Relaxed surfaces of Ge6Nb4Sb5Hf2Te (P4mm)

Miller indices refer to the conventional cell with roughly a = 3.8 Å, c = 25.1 Å. A slab's termination, or an adsorbate's site, needn't be the most stable one. Unless it was free, the lattice is the bulk crystal's, which may come from another functional.

A (001) slab (6 Ge, 2 Hf, 4 Nb, 5 Sb and 1 Te atoms), relaxed in r2SCAN with the first 10 atoms held:
18
Lattice="3.7618 0 0 0 3.7618 0 0 0 38.0352" pbc="T T F"
Nb 0 0 12.819
Sb 1.881 1.881 13.968
Sb 0 0 15.828
Nb 1.881 1.881 16.991
Ge 1.881 0 19.008
Ge 0 1.881 19.008
Nb 0 0 21.026
Sb 1.881 1.881 22.188
Sb 0 0 24.045
Nb 1.881 1.881 25.197
Sb 0 0 7.44
Hf 1.881 1.881 8.624
Ge 1.881 0 10.782
Ge 0 1.881 10.782
Ge 1.881 0 27.224
Ge 0 1.881 27.224
Hf 0 0 29.323
Te 1.881 1.881 30.68

A (113) slab (30 Ge, 10 Hf, 20 Nb, 25 Sb and 5 Te atoms), relaxed in r2SCAN with the first 24 atoms held:
90
Lattice="5.3199 0 0 2.66 26.3841 0 0 0 26.4858" pbc="T T F"
Nb 2.66 12.136 11.319
Nb 5.32 3.509 11.372
Hf 5.32 21.122 11.38
Nb 2.66 7.355 12.593
Hf 5.32 16.082 12.571
Nb 2.66 25.112 12.646
Sb 5.32 8.463 12.944
Te 2.66 17.223 12.933
Sb 5.32 26.207 12.993
Ge 1.33 5.029 13.25
Ge 3.99 5.029 13.25
Ge 3.99 13.671 13.201
Ge 6.65 13.671 13.201
Ge 3.99 22.765 13.296
Ge 6.65 22.765 13.296
Sb 2.66 10.233 13.506
Sb 5.32 1.596 13.556
Sb 5.32 19.238 13.572
Nb 2.66 2.705 13.907
Nb 5.32 11.331 13.854
Hf 2.66 20.318 13.915
Nb 5.32 6.551 15.128
Hf 2.66 15.277 15.106
Nb 5.32 24.307 15.181
Te 2.66 18.461 7.365
Sb 5.32 9.842 7.73
Hf 5.32 17.385 7.688
Nb 5.32 0.262 7.839
Sb 2.66 1.305 7.798
Nb 2.66 8.824 7.792
Ge 3.981 15.049 8.042
Ge 6.659 15.049 8.042
Ge 1.319 6.576 8.145
Ge 4.001 6.576 8.145
Sb 5.32 21.433 8.131
Ge 3.993 24.416 8.204
Ge 6.647 24.416 8.204
Sb 5.32 3.256 8.446
Sb 2.66 11.819 8.399
Nb 2.66 4.238 8.935
Nb 5.32 12.8 8.905
Hf 2.66 21.929 8.919
Hf 2.66 16.884 10
Nb 5.32 8.129 10.131
Nb 5.32 25.903 10.183
Te 5.32 18.094 10.337
Sb 5.32 0.658 10.508
Sb 2.66 9.279 10.454
Ge 3.993 14.454 10.621
Ge 6.647 14.454 10.621
Ge 1.34 5.827 10.691
Ge 3.98 5.827 10.691
Ge 3.983 23.594 10.752
Ge 6.657 23.594 10.752
Sb 2.66 19.986 10.944
Sb 2.66 2.361 11.024
Sb 5.32 10.97 10.99
Sb 2.66 7.689 15.482
Sb 2.66 25.449 15.526
Te 5.32 16.437 15.585
Ge 1.339 4.228 15.81
Ge 3.981 4.228 15.81
Ge 1.321 12.833 15.785
Ge 3.999 12.833 15.785
Ge 3.975 21.967 15.854
Ge 6.665 21.967 15.854
Sb 2.66 0.775 16.037
Sb 5.32 9.388 15.981
Sb 2.66 18.382 16.077
Nb 2.66 10.516 16.32
Nb 5.32 1.922 16.367
Hf 5.32 19.516 16.462
Nb 2.66 5.807 17.568
Hf 5.32 14.438 17.622
Nb 2.66 23.581 17.613
Sb 5.32 6.793 18.047
Sb 5.32 24.584 18.12
Ge 1.338 12.002 18.319
Ge 3.982 12.002 18.319
Te 2.66 15.58 18.301
Ge 1.319 3.467 18.357
Ge 4 3.467 18.357
Ge 4.015 21.305 18.423
Ge 6.625 21.305 18.423
Nb 2.66 1.215 18.698
Sb 2.66 8.76 18.712
Nb 5.32 9.762 18.656
Sb 5.32 0.215 18.764
Hf 2.66 18.785 18.771
Sb 5.32 18.433 19.405

A (103) slab (18 Ge, 6 Hf, 12 Nb, 15 Sb and 3 Te atoms), relaxed in r2SCAN with the first 18 atoms held:
54
Lattice="3.7618 0 0 0 27.5644 0 0 0 24.4452" pbc="T T F"
Sb 1.881 8.101 10.947
Te 1.881 17.256 10.932
Sb 1.881 26.625 11.013
Ge 1.881 13.47 11.295
Ge 1.881 4.429 11.361
Ge 1.881 22.945 11.423
Nb 0 6.27 12.187
Nb 1.881 10.846 12.179
Hf 0 15.393 12.158
Nb 1.881 1.819 12.251
Hf 1.881 20.218 12.261
Nb 0 24.807 12.259
Ge 0 12.7 13.011
Ge 0 3.659 13.077
Ge 0 22.175 13.139
Sb 0 9.024 13.423
Sb 0 18.414 13.513
Sb 0 27.552 13.491
Te 1.881 18.902 7.3
Sb 1.881 9.712 7.547
Sb 1.881 0.649 7.626
Ge 1.881 14.91 7.767
Ge 1.881 5.875 7.916
Ge 1.881 24.389 7.95
Hf 0 17.12 8.673
Nb 0 7.811 8.824
Nb 1.881 3.328 8.948
Nb 1.881 12.436 8.876
Hf 1.881 21.7 8.907
Nb 0 26.317 8.894
Ge 0 14.34 9.468
Ge 0 5.196 9.585
Ge 0 23.713 9.617
Sb 0 10.564 9.937
Sb 0 1.492 10.021
Sb 0 19.901 10.032
Sb 1.881 6.59 14.416
Te 1.881 15.755 14.431
Sb 1.881 25.091 14.499
Ge 1.881 11.906 14.82
Ge 1.881 2.889 14.852
Ge 1.881 21.314 14.966
Nb 0 4.755 15.491
Nb 1.881 9.315 15.548
Hf 0 13.879 15.535
Nb 1.881 0.277 15.615
Nb 0 23.216 15.557
Hf 1.881 18.554 15.701
Ge 0 2.213 16.524
Ge 0 11.22 16.497
Ge 0 20.731 16.653
Sb 0 7.42 16.82
Sb 0 25.94 16.884
Sb 0 16.532 17.082

A (110) slab (24 Ge, 8 Hf, 16 Nb, 20 Sb and 4 Te atoms), relaxed in r2SCAN:
72
Lattice="5.3199 0 0 0 25.1483 0 0 0 25.6399" pbc="T T F"
Ge 1.339 16.236 7.734
Ge 1.311 8.245 7.805
Ge 1.527 25.1 7.785
Sb 2.705 22.4 8.269
Te 5.249 19.515 8.484
Sb 5.316 3.095 8.715
Sb 2.708 5.171 8.716
Sb 5.246 11.282 8.712
Sb 2.648 13.386 8.703
Hf 2.591 18.445 8.915
Hf 0.061 23.035 8.927
Nb 2.663 2.051 9.016
Nb 0.059 6.206 9.009
Nb 2.572 10.25 9.009
Nb 5.313 14.399 9.029
Ge 4.022 0.048 10.044
Ge 3.973 8.227 9.968
Ge 3.952 16.403 10.049
Ge 1.357 0.047 10.297
Ge 1.313 8.226 10.313
Ge 1.284 16.412 10.271
Te 2.648 19.823 11.397
Hf 2.677 22.976 11.428
Nb 0.02 2.059 11.518
Sb 2.686 3.225 11.511
Sb 0.014 5.027 11.506
Nb 2.673 6.189 11.512
Nb 5.287 10.264 11.516
Sb 2.631 11.433 11.503
Sb 5.294 13.225 11.517
Nb 2.644 14.416 11.524
Hf 5.302 18.633 11.461
Sb 0.015 21.816 11.465
Ge 3.977 8.227 12.713
Ge 3.981 16.47 12.729
Ge 4.006 25.145 12.715
Ge 1.317 8.227 12.927
Ge 1.321 16.47 12.91
Ge 1.346 25.145 12.925
Nb 2.68 2.059 14.122
Sb 0.026 3.225 14.129
Sb 2.674 5.027 14.134
Nb 0.013 6.189 14.128
Nb 2.627 10.264 14.124
Sb 5.291 11.433 14.137
Sb 2.634 13.225 14.123
Nb 5.304 14.416 14.115
Hf 2.642 18.633 14.179
Te 5.308 19.823 14.243
Sb 2.675 21.816 14.175
Hf 0.017 22.976 14.211
Ge 4.017 0.047 15.343
Ge 3.973 8.226 15.327
Ge 3.944 16.412 15.369
Ge 1.362 0.048 15.596
Ge 1.292 16.403 15.591
Ge 1.313 8.227 15.672
Nb 0.003 2.051 16.624
Nb 2.719 6.206 16.631
Nb 5.232 10.25 16.631
Nb 2.653 14.399 16.611
Hf 5.251 18.445 16.725
Hf 2.721 23.035 16.713
Sb 2.656 3.095 16.925
Sb 0.048 5.171 16.924
Sb 2.586 11.282 16.928
Sb 5.308 13.386 16.937
Te 2.589 19.515 17.156
Sb 0.045 22.4 17.371
Ge 3.971 8.245 17.835
Ge 3.998 16.236 17.906
Ge 4.187 25.1 17.855

A (205) slab (36 Ge, 12 Hf, 24 Nb, 30 Sb and 6 Te atoms), relaxed in r2SCAN with the first 42 atoms held:
108
Lattice="3.7618 0 0 0 53.6985 0 0 0 26.8283" pbc="T T F"
Nb 1.881 12.848 11.433
Te 1.881 45.355 11.541
Nb 0 8.282 11.734
Ge 0 24.215 11.668
Sb 0 29.604 11.675
Ge 1.881 51.064 11.668
Nb 1.881 3.844 12.082
Ge 0 14.752 12.145
Sb 1.881 36.22 12.141
Ge 1.881 41.601 12.145
Sb 0 20.485 12.281
Nb 0 52.976 12.383
Hf 1.881 48.396 12.678
Ge 0 5.733 12.789
Sb 0 11.109 12.791
Sb 1.881 27.202 12.785
Ge 1.881 32.582 12.789
Hf 0 43.575 12.883
Nb 1.881 39.038 13.195
Te 1.881 17.847 13.303
Sb 0 2.096 13.437
Ge 1.881 23.556 13.43
Ge 0 50.405 13.43
Nb 0 34.473 13.496
Nb 1.881 30.034 13.844
Sb 1.881 8.712 13.903
Ge 1.881 14.093 13.907
Ge 0 40.942 13.907
Sb 0 46.676 14.043
Nb 0 25.467 14.144
Hf 1.881 20.888 14.44
Sb 1.881 53.393 14.547
Ge 1.881 5.074 14.551
Hf 0 16.066 14.645
Ge 0 31.923 14.551
Sb 0 37.3 14.553
Nb 1.881 11.53 14.957
Te 1.881 44.038 15.065
Ge 0 22.897 15.191
Sb 0 28.286 15.198
Ge 1.881 49.746 15.191
Nb 0 6.965 15.258
Sb 1.881 2.364 7.562
Ge 1.881 7.643 7.592
Te 1.881 46.766 7.809
Ge 1.881 52.274 8.112
Nb 0 9.423 8.442
Ge 1.881 42.815 8.531
Sb 1.881 37.612 8.645
Nb 1.881 5.084 8.682
Nb 0 0.552 8.937
Sb 0 12.291 9.243
Hf 1.881 49.649 9.235
Ge 0 6.962 9.266
Sb 1.881 28.58 9.326
Ge 1.881 33.81 9.258
Hf 0 45.076 9.295
Te 1.881 19.294 9.609
Nb 1.881 40.415 9.797
Ge 0 51.701 9.818
Sb 0 3.352 9.889
Ge 1.881 24.78 9.92
Nb 0 35.798 10.04
Ge 0 42.353 10.265
Sb 1.881 10.074 10.395
Ge 1.881 15.429 10.411
Nb 1.881 31.336 10.451
Sb 0 47.935 10.477
Nb 0 26.765 10.707
Sb 1.881 1.001 11.035
Ge 1.881 6.378 11.044
Hf 1.881 22.169 11.01
Ge 0 33.24 10.967
Sb 0 38.615 10.977
Hf 0 17.553 11.076
Nb 1.881 2.512 15.521
Ge 0 13.43 15.661
Sb 1.881 34.933 15.7
Ge 1.881 40.261 15.764
Nb 0 51.621 15.769
Sb 0 19.18 15.861
Hf 1.881 46.975 16.195
Ge 0 4.376 16.273
Sb 0 9.742 16.312
Hf 0 42.277 16.343
Sb 1.881 25.894 16.366
Ge 1.881 31.269 16.373
Nb 1.881 37.724 16.656
Sb 0 0.683 16.919
Te 1.881 16.596 16.885
Nb 0 33.172 16.89
Ge 0 49.203 16.957
Ge 1.881 22.154 17.081
Nb 1.881 28.711 17.299
Sb 1.881 7.517 17.436
Ge 1.881 12.813 17.473
Nb 0 24.09 17.538
Ge 0 39.689 17.482
Sb 0 45.032 17.685
Hf 1.881 19.452 18.019
Sb 0 35.915 18.046
Hf 0 14.806 18.126
Ge 0 30.698 18.082
Nb 1.881 10.363 18.27
Sb 0 26.897 18.693
Ge 0 21.693 18.813
Ge 0 12.133 19.179
Sb 0 17.501 19.51

A (112) slab (24 Ge, 8 Hf, 16 Nb, 20 Sb and 4 Te atoms), relaxed in r2SCAN with the first 28 atoms held:
72
Lattice="5.3199 0 0 0 25.7049 0 0 0 25.4095" pbc="T T F"
Hf 2.66 17.607 10.939
Nb 2.66 4.978 10.986
Ge 1.33 24.329 11.001
Ge 3.99 24.329 11.001
Te 0 18.779 11.187
Sb 2.66 20.847 11.624
Nb 0 8.926 11.821
Ge 1.33 15.271 11.804
Ge 3.99 15.271 11.804
Hf 0 21.956 11.859
Sb 2.66 10.063 12.062
Sb 0 11.879 12.446
Nb 2.66 0.346 12.725
Ge 1.33 6.676 12.705
Ge 3.99 6.676 12.705
Nb 2.66 13.007 12.684
Sb 0 1.47 12.963
Sb 2.66 3.29 13.348
Hf 0 17.057 13.541
Nb 0 4.428 13.588
Ge 1.33 23.779 13.604
Ge 3.99 23.779 13.604
Te 2.66 18.229 13.789
Sb 0 20.296 14.227
Nb 2.66 8.376 14.424
Ge 1.33 14.72 14.406
Ge 3.99 14.72 14.406
Hf 2.66 21.405 14.461
Sb 5.317 2.386 7.642
Ge 1.325 7.665 7.737
Nb 2.661 1.387 7.807
Sb 2.721 4.556 8.059
Te 2.657 19.045 8.226
Ge 1.33 24.894 8.373
Ge 3.985 24.898 8.374
Nb 0.07 5.446 8.568
Hf 5.317 17.957 8.588
Sb 0.001 21.88 8.602
Ge 1.319 15.645 9.155
Ge 3.984 15.648 9.164
Sb 5.282 10.512 9.31
Hf 2.661 22.471 9.327
Nb 2.616 9.413 9.357
Sb 2.644 12.435 9.77
Ge 4 7.236 9.956
Nb 0.001 0.874 10.193
Ge 1.33 7.201 10.189
Nb 5.31 13.496 10.188
Sb 2.66 2.046 10.414
Sb 0 3.801 10.784
Sb 0 9.544 14.639
Sb 2.658 11.299 14.978
Ge 3.994 6.153 15.221
Nb 5.317 12.456 15.216
Nb 0.01 25.514 15.247
Ge 1.327 6.109 15.453
Sb 2.677 0.88 15.651
Nb 2.71 3.927 16.045
Sb 0.042 2.839 16.087
Hf 2.658 16.495 16.091
Ge 1.359 23.337 16.218
Ge 3.978 23.336 16.22
Te 5.319 17.683 16.656
Nb 5.258 7.887 16.851
Hf 0.005 20.875 16.876
Ge 1.329 14.136 17.044
Ge 3.985 14.138 17.041
Sb 2.605 8.8 17.338
Nb 2.653 11.933 17.591
Sb 2.664 20.62 17.561
Ge 4.01 5.649 17.665
Sb 5.316 10.986 17.782

A (112) slab (24 Ge, 8 Hf, 16 Nb, 20 Sb and 4 Te atoms), relaxed in r2SCAN with the first 30 atoms held:
72
Lattice="5.3199 0 0 0 25.7049 0 0 0 25.3892" pbc="T T F"
Sb 2.66 4.391 10.725
Hf 0 18.158 10.919
Nb 0 5.529 10.966
Ge 1.33 24.88 10.981
Ge 3.99 24.88 10.981
Te 2.66 19.33 11.167
Sb 0 21.397 11.604
Nb 2.66 9.477 11.801
Ge 1.33 15.821 11.784
Ge 3.99 15.821 11.784
Hf 2.66 22.506 11.838
Sb 0 10.613 12.041
Sb 2.66 12.43 12.426
Nb 0 0.896 12.705
Ge 1.33 7.227 12.684
Ge 3.99 7.227 12.684
Nb 0 13.557 12.664
Sb 2.66 2.02 12.943
Sb 0 3.84 13.328
Hf 2.66 17.607 13.521
Nb 2.66 4.978 13.568
Ge 1.33 24.329 13.584
Ge 3.99 24.329 13.584
Te 0 18.779 13.769
Sb 2.66 20.847 14.206
Nb 0 8.926 14.403
Ge 1.33 15.271 14.386
Ge 3.99 15.271 14.386
Hf 0 21.956 14.441
Sb 2.66 10.063 14.644
Sb 2.66 2.945 7.625
Nb 0 1.951 7.804
Sb 0 5.049 8.047
Te 0 19.585 8.202
Ge 1.331 25.452 8.354
Ge 3.988 25.452 8.354
Nb 2.66 5.973 8.569
Hf 2.66 18.5 8.569
Sb 2.66 22.44 8.578
Ge 1.33 16.195 9.14
Ge 3.99 16.195 9.14
Sb 2.66 11.085 9.308
Hf 0 23.027 9.309
Nb 0 10.005 9.401
Sb 0 13 9.755
Ge 1.333 7.792 9.962
Ge 3.987 7.792 9.962
Nb 2.66 1.431 10.173
Nb 2.66 14.043 10.175
Sb 0 2.606 10.409
Sb 0 11.847 14.964
Nb 2.66 0.354 15.223
Ge 1.334 6.695 15.232
Ge 3.986 6.695 15.232
Nb 2.66 13.008 15.193
Sb 0 1.416 15.624
Sb 2.66 3.391 16.024
Nb 0 4.501 16.076
Hf 0 17.05 16.075
Ge 1.309 23.881 16.206
Ge 4.011 23.881 16.206
Te 2.66 18.236 16.635
Nb 2.66 8.378 16.895
Hf 2.66 21.418 16.857
Ge 1.325 14.696 17.025
Ge 3.995 14.696 17.025
Sb 0 9.357 17.306
Nb 0 12.49 17.567
Sb 0 21.171 17.551
Ge 1.33 6.172 17.768
Ge 3.99 6.172 17.768
Sb 2.66 11.547 17.764

A (111) slab (24 Ge, 8 Hf, 16 Nb, 20 Sb and 4 Te atoms), relaxed in r2SCAN with the first 26 atoms held:
72
Lattice="5.3199 0 0 2.66 25.2886 0 0 0 25.1454" pbc="T T F"
Hf 5.32 22.597 10.613
Nb 5.32 1.471 11.053
Sb 2.66 2.613 11.174
Ge 3.99 15.942 11.246
Ge 6.65 15.942 11.246
Sb 5.32 4.463 11.369
Nb 2.66 5.62 11.492
Nb 5.32 9.633 11.916
Sb 2.66 10.788 12.038
Sb 5.32 12.634 12.234
Ge 3.99 24.59 12.161
Ge 6.65 24.59 12.161
Nb 2.66 13.78 12.355
Hf 5.32 17.897 12.79
Te 2.66 19.089 12.916
Ge 1.33 7.486 13.027
Ge 3.99 7.486 13.027
Sb 5.32 21.19 13.139
Hf 2.66 22.317 13.258
Nb 2.66 1.191 13.698
Sb 5.32 2.333 13.819
Ge 3.99 15.662 13.891
Ge 6.65 15.662 13.891
Sb 2.66 4.183 14.015
Nb 5.32 5.34 14.137
Nb 2.66 9.353 14.561
Te 2.66 19.435 7.26
Sb 5.32 21.851 7.527
Hf 5.32 18.482 7.757
Ge 1.327 8.01 7.858
Ge 3.993 8.01 7.858
Hf 2.66 22.698 8.131
Sb 5.32 2.732 8.378
Nb 2.66 1.754 8.648
Sb 2.66 4.912 8.643
Ge 4.002 16.141 8.579
Ge 6.638 16.141 8.579
Nb 5.32 5.909 8.967
Sb 5.32 10.963 9.307
Nb 2.66 9.851 9.369
Ge 3.986 24.89 9.354
Ge 6.654 24.89 9.354
Sb 2.66 12.969 9.5
Nb 5.32 14.057 9.807
Hf 2.66 18.23 10.122
Te 5.32 19.459 10.301
Ge 1.329 7.755 10.437
Ge 3.991 7.755 10.437
Sb 2.66 21.395 10.517
Sb 5.32 10.56 14.644
Ge 3.985 24.345 14.747
Ge 6.655 24.345 14.747
Sb 2.66 12.314 14.803
Nb 5.32 13.498 14.926
Hf 2.66 17.585 15.378
Ge 1.326 7.203 15.798
Ge 3.994 7.203 15.798
Te 5.32 18.787 15.771
Hf 5.32 22.074 15.813
Nb 5.32 0.916 16.224
Sb 2.66 21.452 16.533
Sb 2.66 1.988 16.555
Nb 2.66 5.046 16.564
Ge 3.994 15.344 16.571
Ge 6.646 15.344 16.571
Sb 5.32 3.996 16.785
Nb 5.32 9.176 16.952
Nb 2.66 13.206 17.336
Ge 3.995 24.124 17.328
Ge 6.645 24.124 17.328
Sb 2.66 10.114 17.394
Sb 5.32 12.312 17.636
